Relaxed surfaces of LiTaHf2N4 (P4/mmm)

Miller indices refer to the conventional cell with roughly a = 4.4 Å, c = 4.4 Å. A slab's termination, or an adsorbate's site, needn't be the most stable one. Unless it was free, the lattice is the bulk crystal's, which may come from another functional.

A (001) slab (4 Hf, 2 Li, 8 N and 2 Ta atoms), relaxed in r2SCAN with the first 8 atoms held:
16
Lattice="4.3929 0 0 0 4.3929 0 0 0 21.6252" pbc="T T F"
Li 0 0 9.708
N 2.196 0 9.708
N 0 2.196 9.708
Ta 2.196 2.196 9.708
N 0 0 11.917
Hf 2.196 0 11.917
Hf 0 2.196 11.917
N 2.196 2.196 11.917
N 0 0 7.364
N 2.196 2.196 7.461
Hf 2.196 0 7.644
Hf 0 2.196 7.644
Ta 2.196 2.196 13.998
Li 0 0 14.134
N 2.196 0 14.088
N 0 2.196 14.088

A (001) slab (4 Hf, 2 Li, 8 N and 2 Ta atoms), relaxed in r2SCAN with the first 8 atoms held:
16
Lattice="4.3929 0 0 0 4.3929 0 0 0 21.6252" pbc="T T F"
N 0 0 6.114
N 2.196 2.196 6.211
Hf 2.196 0 6.394
Hf 0 2.196 6.394
Li 0 0 8.458
N 2.196 0 8.458
N 0 2.196 8.458
Ta 2.196 2.196 8.458
N 0 0 10.595
Hf 2.196 0 10.657
Hf 0 2.196 10.657
N 2.196 2.196 10.799
Ta 2.196 2.196 12.798
Li 0 0 12.906
N 2.196 0 12.86
N 0 2.196 12.86

A (001) slab with H added as an adsorbate (1 H, 8 Hf, 4 Li, 16 N and 4 Ta atoms), relaxed in r2SCAN with the first 16 atoms held:
33
Lattice="4.3929 4.3929 0 -4.3929 4.3929 0 0 0 21.6252" pbc="T T F"
N 0 0 6.114
N 0 4.393 6.114
N -2.196 2.196 6.211
N 2.196 2.196 6.211
Hf 0 2.196 6.394
Hf -2.196 4.393 6.394
Hf 2.196 4.393 6.394
Hf 0 6.589 6.394
Li 0 0 8.458
Ta -2.196 2.196 8.458
N 0 2.196 8.458
Ta 2.196 2.196 8.458
N -2.196 4.393 8.458
Li 0 4.393 8.458
N 2.196 4.393 8.458
N 0 6.589 8.458
Hf 0.02 2.196 10.635
N -4.386 4.395 10.61
N 0.007 4.391 10.61
Hf -2.185 4.415 10.704
Hf 2.208 4.371 10.704
Hf -0.01 6.589 10.653
N -2.183 2.196 10.811
N -2.186 6.589 10.761
N 0.158 6.589 12.838
Ta 2.049 6.589 12.831
N 0.094 2.196 12.879
N -2.191 4.38 12.862
N 2.202 4.406 12.862
Ta 1.977 2.196 13.04
Li -0.007 4.423 12.957
Li -0.007 8.756 12.957
H 2.195 2.196 14.813

A (001) slab (8 Hf, 4 Li, 16 N and 4 Ta atoms), relaxed in r2SCAN with the first 16 atoms held:
32
Lattice="4.3929 4.3929 0 -4.3929 4.3929 0 0 0 21.6252" pbc="T T F"
N 0 0 6.114
N 0 4.393 6.114
N -2.196 2.196 6.211
N 2.196 2.196 6.211
Hf 0 2.196 6.394
Hf -2.196 4.393 6.394
Hf 2.196 4.393 6.394
Hf 0 6.589 6.394
Li 0 0 8.458
Ta -2.196 2.196 8.458
N 0 2.196 8.458
Ta 2.196 2.196 8.458
N -2.196 4.393 8.458
Li 0 4.393 8.458
N 2.196 4.393 8.458
N 0 6.589 8.458
Hf 0.014 2.196 10.626
N -4.376 4.393 10.603
N 0.017 4.393 10.603
Hf 0.014 6.589 10.626
Hf -2.173 4.393 10.671
Hf 2.22 4.393 10.671
N -2.175 2.196 10.793
N -2.175 6.589 10.793
Ta 2.053 2.196 12.812
Ta 2.054 6.589 12.811
N 0.138 2.196 12.864
Li -4.373 4.393 12.892
N -2.166 4.393 12.87
Li 0.02 4.393 12.892
N 2.227 4.393 12.87
N 0.139 6.589 12.864

A (001) slab with S added as an adsorbate (8 Hf, 4 Li, 16 N, 1 S and 4 Ta atoms), relaxed in r2SCAN with the first 16 atoms held:
33
Lattice="4.3929 4.3929 0 -4.3929 4.3929 0 0 0 21.6252" pbc="T T F"
Li 0 0 6.241
Li 0 4.393 6.241
N 0 2.196 6.288
N -2.196 4.393 6.288
N 2.196 4.393 6.288
N 0 6.589 6.288
Ta -2.196 2.196 6.377
Ta 2.196 2.196 6.377
N 0 0 8.458
N -2.196 2.196 8.458
Hf 0 2.196 8.458
N 2.196 2.196 8.458
Hf -2.196 4.393 8.458
N 0 4.393 8.458
Hf 2.196 4.393 8.458
Hf 0 6.589 8.458
Ta 2.098 2.098 10.63
Li 4.381 4.381 10.642
Ta -2.095 2.298 10.652
Li 0.029 4.422 10.68
N 2.216 4.385 10.701
N -0.008 6.609 10.701
N -0.005 2.189 10.777
N -2.204 4.388 10.777
Hf 2.176 4.378 12.725
N 2.147 6.54 12.678
Hf -0.014 6.569 12.725
N 0.052 4.445 12.837
N 2.164 2.164 12.906
Hf -0.052 2.211 13.131
Hf -2.182 4.341 13.131
N 4.381 4.381 13.114
S -1.25 3.143 15.151

A (001) slab with S added as an adsorbate (8 Hf, 4 Li, 16 N, 1 S and 4 Ta atoms), relaxed in r2SCAN with the first 16 atoms held:
33
Lattice="4.3929 4.3929 0 -4.3929 4.3929 0 0 0 21.6252" pbc="T T F"
Li 0 0 6.241
Li 0 4.393 6.241
N 0 2.196 6.288
N -2.196 4.393 6.288
N 2.196 4.393 6.288
N 0 6.589 6.288
Ta -2.196 2.196 6.377
Ta 2.196 2.196 6.377
N 0 0 8.458
N -2.196 2.196 8.458
Hf 0 2.196 8.458
N 2.196 2.196 8.458
Hf -2.196 4.393 8.458
N 0 4.393 8.458
Hf 2.196 4.393 8.458
Hf 0 6.589 8.458
Ta 2.196 2.33 10.645
Ta 2.196 6.459 10.642
N 0 2.196 10.747
Li -4.366 4.394 10.676
N -2.196 4.387 10.721
Li -0.027 4.394 10.676
N 2.196 4.389 10.716
N 0 6.589 10.747
Hf -2.196 4.39 12.746
Hf -0.002 2.191 12.82
N -2.196 6.587 12.78
Hf 0.002 6.584 12.82
N 2.196 6.568 12.845
N -4.347 4.396 13.014
N -0.046 4.396 13.014
Hf 2.196 4.355 13.379
S 2.196 3.983 15.602

A (001) slab (8 Hf, 4 Li, 16 N and 4 Ta atoms), relaxed in r2SCAN with the first 16 atoms held:
32
Lattice="4.3929 4.3929 0 -4.3929 4.3929 0 0 0 21.6252" pbc="T T F"
Li 0 0 6.241
Li 0 4.393 6.241
N 0 2.196 6.288
N -2.196 4.393 6.288
N 2.196 4.393 6.288
N 0 6.589 6.288
Ta -2.196 2.196 6.377
Ta 2.196 2.196 6.377
N 0 0 8.458
N -2.196 2.196 8.458
Hf 0 2.196 8.458
N 2.196 2.196 8.458
Hf -2.196 4.393 8.458
N 0 4.393 8.458
Hf 2.196 4.393 8.458
Hf 0 6.589 8.458
Li 0 0 10.581
Ta 2.196 2.196 10.619
Li -0.002 4.391 10.581
Ta 2.195 6.588 10.619
N -0.001 2.196 10.732
N -2.197 4.392 10.732
N 2.196 4.392 10.733
N -0.001 6.589 10.733
Hf -0.001 2.195 12.767
Hf -2.198 4.392 12.767
Hf 2.195 4.392 12.768
Hf -0.001 6.588 12.768
N 2.196 2.196 12.906
N 2.196 6.589 12.904
N -0.002 4.391 13.076
N 4.391 4.391 13.077
